Relaxed structures: Cmcm CrB(010) on F-43m BeS(110)

6 cells of CrB(010) on 3 of BeS(110), with [100] along [1-1-2]; the film is strained by +2.6% and −3.1% in the plane and +0.1% along its normal. The learned potential PET-MAD placed the film on the substrate, for up to three pairs of terminations. DFT then relaxed up to 6 Å on each side of the interface, with the rest of the substrate held and the rest of the film rigid, and the same atoms of each slab alone.

The interface (36 B, 33 Be, 36 Cr and 33 S atoms), relaxed in r2SCAN+rVV10:
138
Lattice="3.4399 4.8647 0 -6.8798 4.8647 0 0 0 43.2" pbc="T T F"
S -1.722 3.59 7.151
S 1.717 3.59 7.151
S -1.722 8.455 7.151
Be -3.442 4.526 7.643
Be -0.002 4.526 7.643
Be -3.442 9.39 7.643
Be -1.718 2.434 8.902
Be 1.722 2.434 8.902
Be -1.718 7.299 8.902
S 0.002 1.22 8.959
S -3.438 6.085 8.959
S 0.002 6.085 8.959
S -1.719 3.641 10.657
S 1.72 3.641 10.657
Be -3.439 4.861 10.688
Be 0.001 4.861 10.688
S -1.719 8.506 10.657
Be -3.439 9.726 10.688
S 0 1.216 12.381
Be -1.72 2.432 12.381
Be 1.72 2.432 12.381
S -3.44 6.081 12.381
S 0 6.081 12.381
Be -1.72 7.297 12.381
Be 0 0 14.101
S -5.16 3.649 14.101
S -1.72 3.648 14.101
S 1.72 3.648 14.101
Be -3.44 4.865 14.101
Be 0 4.865 14.101
S 0 1.216 15.821
Be -1.72 2.432 15.821
Be 1.72 2.432 15.821
S -3.44 6.081 15.821
S 0 6.081 15.821
Be -1.72 7.297 15.821
Be 0 0 17.541
S -5.16 3.648 17.541
S -1.72 3.648 17.541
S 1.72 3.648 17.541
Be -3.44 4.865 17.541
Be 0 4.865 17.541
S 0 1.216 19.261
Be -1.72 2.432 19.261
Be 1.72 2.432 19.261
S -3.44 6.081 19.261
S 0 6.081 19.261
Be -1.72 7.297 19.261
S 1.727 3.678 20.947
Be -0.034 4.829 20.949
S -1.75 3.622 20.965
S -5.142 3.679 20.989
Be -6.862 4.877 20.987
Be -3.425 4.876 21.007
Be -1.773 2.288 22.586
S 0.06 1.251 22.678
Be 1.725 2.509 22.662
S -0.07 5.994 22.662
S -3.429 6.165 22.744
Be -1.68 7.315 22.658
S -1.649 3.277 24.346
S 1.937 3.766 24.342
Be -0.61 4.982 24.464
Be -0.405 0.546 24.627
S -1.556 8.227 24.724
Be -3.138 5.898 24.787
Cr -3.046 3.874 26.134
Cr -3.568 7.983 26.14
Cr -0.751 2.321 26.244
Cr -5.274 5.449 26.221
Cr -1.302 6.4 26.234
Cr 1.035 4.693 26.25
B -0.403 0.313 26.74
B -3.296 5.931 26.737
B 1.263 2.631 26.782
B -0.978 4.37 26.774
B 0.705 6.703 26.802
B -1.573 8.365 26.95
B 0.142 3.5 27.799
B -2.15 5.125 27.788
B 1.875 5.931 27.81
B -4.444 6.735 27.779
B -2.745 9.196 27.829
B -0.408 7.545 27.855
Cr -1.863 3.113 28.436
Cr 2.153 3.889 28.433
Cr 0.443 1.473 28.457
Cr -4.141 4.743 28.467
Cr -0.146 5.531 28.46
Cr -2.459 7.125 28.461
Cr 0.146 3.498 30.076
Cr -2.146 5.128 30.071
Cr 1.869 5.934 30.078
Cr -4.441 6.745 30.068
Cr -0.425 7.555 30.084
Cr -2.717 9.182 30.074
B 0.434 1.476 30.695
B -1.86 3.098 30.695
B 2.154 3.908 30.695
B -4.153 4.719 30.695
B -0.14 5.53 30.695
B -2.433 7.152 30.695
B -0.713 2.287 31.727
B -3.007 3.909 31.727
B 1.007 4.719 31.727
B -5.3 5.53 31.727
B -1.287 6.341 31.727
B -3.58 7.962 31.727
Cr 1.293 2.693 32.335
Cr -1 4.315 32.335
Cr 3.013 5.126 32.335
Cr -3.293 5.936 32.335
Cr 0.72 6.747 32.335
Cr -1.573 8.369 32.335
Cr -0.712 2.288 33.951
Cr -3.005 3.91 33.951
Cr 1.008 4.721 33.951
Cr -5.299 5.531 33.951
Cr -1.285 6.342 33.951
Cr -3.579 7.964 33.951
B 1.294 2.692 34.591
B -1 4.314 34.591
B 3.013 5.124 34.591
B -3.293 5.935 34.591
B 0.72 6.746 34.591
B -1.573 8.367 34.591
B 0.146 3.502 35.701
B -2.147 5.124 35.701
B 1.866 5.935 35.701
B -4.44 6.745 35.701
B -0.427 7.556 35.701
B -2.72 9.178 35.701
Cr 0.432 1.476 36.102
Cr -1.861 3.097 36.102
Cr 2.152 3.908 36.102
Cr -4.154 4.719 36.102
Cr -0.141 5.53 36.102
Cr -2.434 7.151 36.102

The strained slab of Cmcm CrB(010) alone (36 B and 36 Cr atoms), relaxed in r2SCAN+rVV10:
72
Lattice="3.4399 4.8647 0 -6.8798 4.8647 0 0 0 23.04" pbc="T T F"
Cr -0.721 2.305 6.64
Cr -3.014 3.928 6.64
Cr 0.999 4.736 6.64
Cr -5.307 5.548 6.64
Cr -1.296 6.357 6.64
Cr -3.589 7.979 6.64
B 1.285 2.71 6.995
B -1.008 4.331 6.998
B 3.005 5.142 6.994
B -3.301 5.953 6.998
B 0.712 6.764 6.988
B -1.581 8.385 6.986
B 0.139 3.52 8.114
B -2.155 5.142 8.114
B 1.858 5.953 8.112
B -4.448 6.764 8.114
B -0.435 7.575 8.111
B -2.727 9.196 8.112
Cr 0.425 1.494 8.777
Cr -1.868 3.115 8.776
Cr 2.146 3.926 8.777
Cr -4.161 4.737 8.777
Cr -0.147 5.548 8.777
Cr -2.441 7.17 8.777
Cr 0.139 3.521 10.384
Cr -2.155 5.142 10.384
Cr 1.859 5.953 10.384
Cr -4.448 6.764 10.384
Cr -0.435 7.575 10.384
Cr -2.728 9.196 10.384
B 0.426 1.494 11.006
B -1.868 3.115 11.006
B 2.145 3.926 11.006
B -4.161 4.737 11.006
B -0.148 5.548 11.006
B -2.441 7.169 11.006
B -0.721 2.305 12.038
B -3.015 3.926 12.038
B 0.999 4.737 12.038
B -5.308 5.548 12.038
B -1.295 6.358 12.038
B -3.588 7.98 12.038
Cr 1.285 2.711 12.646
Cr -1.008 4.333 12.646
Cr 3.005 5.143 12.646
Cr -3.301 5.954 12.646
Cr 0.712 6.765 12.646
Cr -1.581 8.386 12.646
Cr -0.72 2.306 14.262
Cr -3.014 3.927 14.262
Cr 1 4.738 14.262
Cr -5.307 5.549 14.262
Cr -1.294 6.36 14.262
Cr -3.587 7.981 14.262
B 1.285 2.71 14.902
B -1.008 4.331 14.902
B 3.005 5.142 14.902
B -3.301 5.953 14.902
B 0.712 6.764 14.902
B -1.581 8.385 14.902
B 0.138 3.52 16.012
B -2.155 5.141 16.012
B 1.858 5.952 16.012
B -4.448 6.763 16.012
B -0.435 7.574 16.012
B -2.728 9.195 16.012
Cr 0.424 1.493 16.413
Cr -1.869 3.115 16.413
Cr 2.144 3.926 16.413
Cr -4.162 4.737 16.413
Cr -0.149 5.547 16.413
Cr -2.442 7.169 16.413

The interface (36 B, 33 Be, 36 Cr and 33 S atoms), relaxed in r2SCAN+rVV10:
138
Lattice="3.4399 4.8647 0 -6.8798 4.8647 0 0 0 43.2" pbc="T T F"
S -1.722 3.59 6.94
S 1.717 3.59 6.94
S -1.722 8.455 6.94
Be -3.442 4.526 7.432
Be -0.002 4.526 7.432
Be -3.442 9.39 7.432
S 0.002 1.22 8.748
Be -1.718 2.434 8.69
Be 1.722 2.434 8.69
S -3.438 6.085 8.748
S 0.002 6.085 8.748
Be -1.718 7.299 8.69
S -1.719 3.641 10.446
S 1.72 3.641 10.446
S -1.719 8.506 10.446
Be -3.439 4.861 10.477
Be 0.001 4.861 10.477
Be -3.439 9.726 10.477
S 0 1.216 12.17
Be -1.72 2.432 12.17
Be 1.72 2.432 12.17
S -3.44 6.081 12.17
S 0 6.081 12.17
Be -1.72 7.297 12.17
Be 0 0 13.89
S -5.16 3.649 13.89
S -1.72 3.648 13.89
S 1.72 3.648 13.89
Be -3.44 4.865 13.89
Be 0 4.865 13.89
S 0 1.216 15.61
Be -1.72 2.432 15.61
Be 1.72 2.432 15.61
S -3.44 6.081 15.61
S 0 6.081 15.61
Be -1.72 7.297 15.61
Be 0 0 17.33
S -5.16 3.648 17.33
S -1.72 3.648 17.33
S 1.72 3.648 17.33
Be -3.44 4.865 17.33
Be 0 4.865 17.33
S 0 1.216 19.05
Be -1.72 2.432 19.05
Be 1.72 2.432 19.05
S -3.44 6.081 19.05
S 0 6.081 19.05
Be -1.72 7.297 19.05
S -1.728 3.648 20.729
S 1.718 3.663 20.737
Be -0.013 0.015 20.797
S -5.16 3.678 20.791
Be -3.423 4.871 20.779
Be -0.017 4.86 20.762
Be -1.75 2.373 22.383
Be -5.148 7.304 22.436
Be -1.704 7.25 22.398
S 0.025 1.243 22.511
S -3.44 6.12 22.509
S -0.038 6.076 22.473
S -1.787 3.611 23.984
S 1.709 3.769 23.964
Be -0.077 4.769 24.194
Be -3.178 5.097 24.306
Be -0.461 0.392 24.391
S -1.596 8.3 24.574
B -0.465 7.454 25.946
B -2.798 9.153 25.883
B 1.768 5.903 25.986
B -4.547 6.663 25.987
B 0.065 3.464 26.105
B -2.182 5.109 26.066
Cr 2.048 3.802 26.334
Cr -1.905 3.074 26.358
Cr -4.199 4.696 26.413
Cr -2.509 7.087 26.419
Cr 0.315 1.394 26.47
Cr -0.196 5.48 26.534
Cr 1.798 5.888 28.117
Cr -4.509 6.699 28.132
Cr -0.503 7.522 28.126
Cr -2.793 9.112 28.091
Cr 0.077 3.446 28.169
Cr -2.233 5.059 28.153
B 0.359 1.417 28.7
B -1.934 3.041 28.712
B 2.081 3.859 28.701
B -4.231 4.672 28.699
B -0.212 5.482 28.716
B -2.507 7.094 28.696
B -5.378 5.473 29.74
B -3.651 7.915 29.739
B -0.788 2.228 29.756
B -3.085 3.852 29.753
B 0.938 4.67 29.753
B -1.36 6.294 29.75
Cr 1.225 2.638 30.377
Cr -1.075 4.259 30.378
Cr 2.941 5.071 30.365
Cr -3.37 5.885 30.37
Cr 0.648 6.693 30.374
Cr -1.652 8.316 30.364
Cr -0.787 2.235 32.002
Cr -3.08 3.856 32.002
Cr 0.933 4.667 32.002
Cr -5.374 5.478 32.002
Cr -1.36 6.289 32.002
Cr -3.654 7.91 32.002
B 1.219 2.64 32.608
B -1.074 4.261 32.608
B 2.939 5.072 32.608
B -3.367 5.883 32.608
B 0.646 6.694 32.608
B -1.647 8.315 32.608
B 0.072 3.45 33.677
B -2.221 5.072 33.677
B 1.792 5.882 33.677
B -4.514 6.693 33.677
B -0.501 7.504 33.677
B -2.794 9.125 33.677
Cr 0.359 1.423 34.218
Cr -1.935 3.044 34.218
Cr 2.079 3.855 34.218
Cr -4.228 4.666 34.218
Cr -0.215 5.477 34.218
Cr -2.508 7.098 34.218
Cr 0.075 3.452 35.949
Cr -2.219 5.074 35.949
Cr 1.795 5.885 35.949
Cr -4.512 6.696 35.949
Cr -0.499 7.506 35.949
Cr -2.792 9.128 35.949
B 0.362 1.425 36.303
B -1.932 3.046 36.303
B 2.082 3.857 36.303
B -4.225 4.668 36.303
B -0.212 5.479 36.303
B -2.505 7.1 36.303

The strained slab of Cmcm CrB(010) alone (36 B and 36 Cr atoms), relaxed in r2SCAN+rVV10:
72
Lattice="3.4399 4.8647 0 -6.8798 4.8647 0 0 0 24" pbc="T T F"
B 0.06 3.488 6.829
B -2.234 5.11 6.829
B 1.78 5.921 6.829
B -4.527 6.731 6.829
B -0.514 7.542 6.829
B -2.807 9.164 6.829
Cr 0.346 1.462 7.25
Cr -1.947 3.083 7.25
Cr 2.066 3.894 7.25
Cr -4.24 4.705 7.25
Cr -0.227 5.515 7.25
Cr -2.52 7.137 7.25
Cr 0.059 3.488 8.943
Cr -2.234 5.11 8.943
Cr 1.779 5.92 8.943
Cr -4.527 6.731 8.943
Cr -0.514 7.542 8.943
Cr -2.807 9.163 8.943
B 0.346 1.461 9.521
B -1.947 3.083 9.521
B 2.066 3.893 9.522
B -4.241 4.704 9.521
B -0.227 5.515 9.522
B -2.521 7.136 9.522
B -0.801 2.272 10.568
B -3.094 3.893 10.568
B 0.919 4.704 10.568
B -5.387 5.515 10.568
B -1.374 6.326 10.568
B -3.667 7.947 10.568
Cr 1.206 2.677 11.181
Cr -1.087 4.298 11.181
Cr 2.926 5.11 11.181
Cr -3.381 5.92 11.181
Cr 0.633 6.731 11.181
Cr -1.661 8.353 11.181
Cr -0.801 2.272 12.816
Cr -3.094 3.894 12.816
Cr 0.919 4.704 12.816
Cr -5.387 5.515 12.816
Cr -1.374 6.326 12.816
Cr -3.667 7.948 12.816
B 1.206 2.677 13.422
B -1.087 4.298 13.422
B 2.926 5.109 13.422
B -3.381 5.92 13.422
B 0.633 6.731 13.422
B -1.661 8.352 13.422
B 0.059 3.487 14.491
B -2.234 5.109 14.491
B 1.779 5.92 14.491
B -4.528 6.73 14.491
B -0.514 7.541 14.491
B -2.808 9.163 14.491
Cr 0.345 1.46 15.032
Cr -1.948 3.082 15.032
Cr 2.065 3.892 15.032
Cr -4.241 4.703 15.032
Cr -0.228 5.514 15.032
Cr -2.521 7.135 15.032
Cr 0.061 3.49 16.763
Cr -2.232 5.111 16.763
Cr 1.781 5.922 16.763
Cr -4.525 6.733 16.763
Cr -0.512 7.544 16.763
Cr -2.805 9.165 16.763
B 0.348 1.462 17.116
B -1.945 3.083 17.116
B 2.068 3.894 17.116
B -4.238 4.705 17.116
B -0.225 5.516 17.116
B -2.518 7.137 17.116
